Relaxed surfaces of Li2PtO2 (Immm)

Miller indices refer to the conventional cell with roughly a = 3.8 Å, b = 3.0 Å, c = 9.3 Å. A slab's termination, or an adsorbate's site, needn't be the most stable one. Unless it was free, the lattice is the bulk crystal's, which may come from another functional.

A (001) slab (6 Li, 6 O and 3 Pt atoms), relaxed in r2SCAN:
15
Lattice="3.0714 0 0 0 3.7909 0 0 0 26.6469" pbc="T T F"
Li 0 0 7.406
O 0 1.895 7.479
Pt 1.536 1.895 8.811
O 0 1.895 10.183
Li 0 0 10.596
Li 1.536 1.895 11.572
O 1.536 0 11.97
Pt 0 0 13.323
O 1.536 0 14.677
Li 1.536 1.895 15.075
Li 0 0 16.051
O 0 1.895 16.464
Pt 1.536 1.895 17.836
Li 0 0 19.241
O 0 1.895 19.168
